Relaxed structures from a DFT study of TiCl4 adsorbed on GaN(10-10), with one NH2 on each top Ga and one H on each top N

They can include metastable forms and reference structures, such as a clean host or a free molecule. Learned potentials proposed many of the starting structures, and made any amorphous part.

A slab (Cl4Ga48H36N60Ti), relaxed in r2SCAN+rVV10 with the first 72 atoms held:
149
Lattice="10.8451 0 0 -4.9375 9.0948 0 0 0 35" pbc="T T F"
H 2.153 0.94 5
H 4.947 2.454 5.001
H 7.739 3.969 5
H -0.313 5.485 5.001
H 2.476 7.003 5
H 5.271 8.517 5.001
H 4.32 0.944 5.148
H 7.113 2.458 5.148
H -0.94 3.975 5.149
H 1.854 5.49 5.149
H 4.644 7.007 5.148
H -3.407 8.523 5.148
N 1.445 0.383 5.471
N 4.237 1.899 5.471
N 7.03 3.414 5.471
N -1.023 4.93 5.472
N 1.769 6.446 5.472
N 4.561 7.962 5.471
H 8.385 1.216 6.479
H 0.332 2.733 6.479
H 3.125 4.248 6.479
H 5.918 5.764 6.479
H -2.135 7.279 6.479
H 0.656 8.796 6.479
Ga 1.394 0.711 7.309
Ga 4.186 2.227 7.309
Ga 6.979 3.743 7.309
Ga -1.074 5.258 7.309
Ga 1.718 6.775 7.31
Ga 4.51 8.29 7.309
N 8.537 0.934 7.448
N 0.484 2.45 7.448
N 3.276 3.966 7.448
N 6.068 5.481 7.448
N -1.985 6.997 7.448
N 0.807 8.513 7.448
Ga 6.809 0.778 8.312
N 3.084 0.95 8.274
Ga -1.244 2.294 8.312
N 5.876 2.466 8.274
Ga 1.548 3.81 8.312
N 8.668 3.982 8.274
Ga 4.341 5.326 8.312
N 0.615 5.498 8.275
Ga -3.712 6.841 8.312
N 3.407 7.013 8.274
Ga -0.92 8.357 8.312
N 6.199 8.529 8.274
N 7.122 0.198 10.128
Ga 2.789 1.514 10.105
N -0.93 1.714 10.127
Ga 5.582 3.03 10.106
N 1.862 3.23 10.127
Ga 8.374 4.546 10.106
N 4.654 4.745 10.127
Ga 0.321 6.062 10.106
N -3.399 6.261 10.127
Ga 3.113 7.577 10.106
N -0.607 7.777 10.128
Ga 5.905 9.093 10.105
Ga 5.421 0.001 11.048
N 1.697 0.198 11.031
Ga 8.213 1.517 11.047
N 4.489 1.714 11.031
Ga 0.16 3.033 11.048
N 7.282 3.229 11.032
Ga 2.952 4.549 11.048
N -0.771 4.745 11.031
Ga 5.745 6.064 11.048
N 2.021 6.261 11.031
Ga -2.309 7.58 11.048
N 4.813 7.777 11.031
Ga 1.396 0.761 12.862
N 8.517 0.956 12.877
Ga 4.186 2.275 12.864
N 0.466 2.473 12.877
Ga 6.975 3.787 12.864
N 3.257 3.988 12.878
Ga -1.071 5.305 12.864
N 6.048 5.502 12.878
Ga 1.717 6.82 12.864
N -2.003 7.018 12.878
Ga 4.505 8.337 12.862
N 0.789 8.534 12.874
Ga 6.813 0.759 13.8
N 3.095 0.955 13.787
Ga -1.235 2.273 13.797
N 5.884 2.474 13.79
Ga 1.559 3.79 13.807
N 8.679 3.986 13.781
Ga 4.346 5.304 13.803
N 0.626 5.502 13.788
Ga 7.142 6.818 13.788
N 3.417 7.018 13.785
Ga -0.907 8.34 13.796
N 6.212 8.53 13.779
Ga 10.826 0.024 15.589
N 7.112 0.199 15.62
Ga 2.792 1.545 15.607
N -0.93 1.716 15.626
Ga 5.564 3.041 15.615
N 1.866 3.233 15.631
Ga 8.373 4.546 15.602
N 4.66 4.752 15.636
Ga 0.328 6.081 15.611
N 7.45 6.251 15.632
Ga 3.092 7.598 15.605
N -0.606 7.777 15.623
N 1.708 0.176 16.458
N 4.504 1.676 16.495
N 7.292 3.2 16.469
N -0.753 4.721 16.47
Ga 5.755 6.066 16.544
N 2.046 6.229 16.486
Ga -2.299 7.56 16.525
N 4.821 7.767 16.465
Ga 8.234 1.476 16.586
Ga 0.183 2.999 16.599
Ga 2.976 4.511 16.624
Ga 0.508 9.062 16.613
H 1.527 0.423 17.432
H 4.301 2.09 17.419
H 7.21 3.491 17.445
H -0.951 4.96 17.444
H 1.809 6.593 17.419
H 4.636 8.107 17.416
N 8.468 0.845 18.334
N 3.365 3.788 18.309
N 0.893 8.331 18.299
N 0.531 2.697 18.407
N 5.935 5.739 18.439
N -2.046 7.236 18.411
H 5.816 4.749 18.645
H -1.136 6.808 18.576
H 1.836 8.591 18.586
H 9.381 1.092 18.704
H 2.489 3.392 18.664
H 0.639 1.754 18.762
H -1.945 8.164 18.821
H 5.117 6.18 18.858
H 7.81 1.257 18.989
H -0.104 3.172 19.038
H 3.683 4.437 19.02
H 0.287 8.581 19.072
Cl 8.451 4.368 19.412
Cl -4.458 8.48 19.632
Ti -3.411 6.409 19.951
Cl -1.86 7.087 21.421
Cl 5.977 5.603 21.454

A slab (Cl4Ga48H36N60Ti), relaxed in r2SCAN+rVV10 with the first 72 atoms held:
149
Lattice="10.8451 0 0 -4.9375 9.0948 0 0 0 35" pbc="T T F"
H 2.153 0.94 5
H 4.947 2.454 5.001
H 7.739 3.969 5
H -0.313 5.485 5.001
H 2.476 7.003 5
H 5.271 8.517 5.001
H 4.32 0.944 5.148
H 7.113 2.458 5.148
H -0.94 3.975 5.149
H 1.854 5.49 5.149
H 4.644 7.007 5.148
H -3.407 8.523 5.148
N 1.445 0.383 5.471
N 4.237 1.899 5.471
N 7.03 3.414 5.471
N -1.023 4.93 5.472
N 1.769 6.446 5.472
N 4.561 7.962 5.471
H 8.385 1.216 6.479
H 0.332 2.733 6.479
H 3.125 4.248 6.479
H 5.918 5.764 6.479
H -2.135 7.279 6.479
H 0.656 8.796 6.479
Ga 1.394 0.711 7.309
Ga 4.186 2.227 7.309
Ga 6.979 3.743 7.309
Ga -1.074 5.258 7.309
Ga 1.718 6.775 7.31
Ga 4.51 8.29 7.309
N 8.537 0.934 7.448
N 0.484 2.45 7.448
N 3.276 3.966 7.448
N 6.068 5.481 7.448
N -1.985 6.997 7.448
N 0.807 8.513 7.448
Ga 6.809 0.778 8.312
N 3.084 0.95 8.274
Ga -1.244 2.294 8.312
N 5.876 2.466 8.274
Ga 1.548 3.81 8.312
N 8.668 3.982 8.274
Ga 4.341 5.326 8.312
N 0.615 5.498 8.275
Ga -3.712 6.841 8.312
N 3.407 7.013 8.274
Ga -0.92 8.357 8.312
N 6.199 8.529 8.274
N 7.122 0.198 10.128
Ga 2.789 1.514 10.105
N -0.93 1.714 10.127
Ga 5.582 3.03 10.106
N 1.862 3.23 10.127
Ga 8.374 4.546 10.106
N 4.654 4.745 10.127
Ga 0.321 6.062 10.106
N -3.399 6.261 10.127
Ga 3.113 7.577 10.106
N -0.607 7.777 10.128
Ga 5.905 9.093 10.105
Ga 5.421 0.001 11.048
N 1.697 0.198 11.031
Ga 8.213 1.517 11.047
N 4.489 1.714 11.031
Ga 0.16 3.033 11.048
N 7.282 3.229 11.032
Ga 2.952 4.549 11.048
N -0.771 4.745 11.031
Ga 5.745 6.064 11.048
N 2.021 6.261 11.031
Ga -2.309 7.58 11.048
N 4.813 7.777 11.031
Ga 1.392 0.758 12.863
N 8.514 0.954 12.879
Ga 4.188 2.275 12.863
N 0.461 2.469 12.874
Ga 6.978 3.788 12.865
N 3.259 3.988 12.873
Ga -1.077 5.304 12.862
N 6.049 5.502 12.874
Ga 1.721 6.824 12.864
N -2.006 7.017 12.878
Ga 4.509 8.338 12.865
N 0.789 8.535 12.882
Ga 6.82 0.756 13.809
N 3.098 0.951 13.78
Ga 9.606 2.273 13.8
N 5.888 2.467 13.787
Ga 1.556 3.79 13.789
N 8.678 3.988 13.786
Ga 4.35 5.307 13.8
N 0.626 5.505 13.776
Ga 7.136 6.819 13.798
N 3.418 7.022 13.793
Ga -0.913 8.334 13.791
N 6.21 8.533 13.787
Ga 10.828 0.015 15.608
Ga 2.773 1.544 15.592
N 9.899 1.704 15.622
Ga 5.574 3.057 15.606
N 1.851 3.23 15.606
Ga 8.358 4.56 15.608
N 4.653 4.75 15.619
Ga 0.322 6.061 15.598
N 7.441 6.264 15.629
Ga 3.117 7.59 15.62
N -0.609 7.763 15.634
N 7.112 0.188 15.653
N 1.713 0.182 16.469
N 4.495 1.696 16.472
N 7.297 3.199 16.478
N -0.757 4.714 16.461
N 2.043 6.227 16.47
Ga -2.304 7.569 16.544
N 4.838 7.747 16.5
Ga 8.224 1.486 16.607
Ga 0.169 2.985 16.578
Ga 2.969 4.493 16.582
Ga 5.756 6.018 16.613
Ga 0.465 9.079 16.554
H 1.587 0.553 17.418
H 4.312 2.045 17.42
H 7.111 3.59 17.413
H -0.839 5.002 17.439
H 1.831 6.436 17.448
H 4.652 8.137 17.433
N 8.614 0.877 18.346
N 0.535 2.385 18.302
N 3.345 3.884 18.311
N 6.126 5.285 18.3
N -2.18 7.152 18.424
N 0.631 8.676 18.436
H -0.029 1.607 18.62
H 2.678 3.166 18.591
H 5.377 4.651 18.579
H -2.336 6.156 18.575
H 1.47 8.134 18.627
H 7.843 0.439 18.835
H -3.004 7.589 18.835
H 5.72 0.475 18.902
H 8.914 1.628 18.959
H 0.535 3.084 19.036
H 3.28 4.601 19.026
H 6.267 5.919 19.079
Cl 0.4 5.793 19.366
Cl 3.121 0.7 19.773
Ti -0.737 7.787 19.981
Cl -2.127 6.804 21.436
Cl 0.845 8.432 21.445
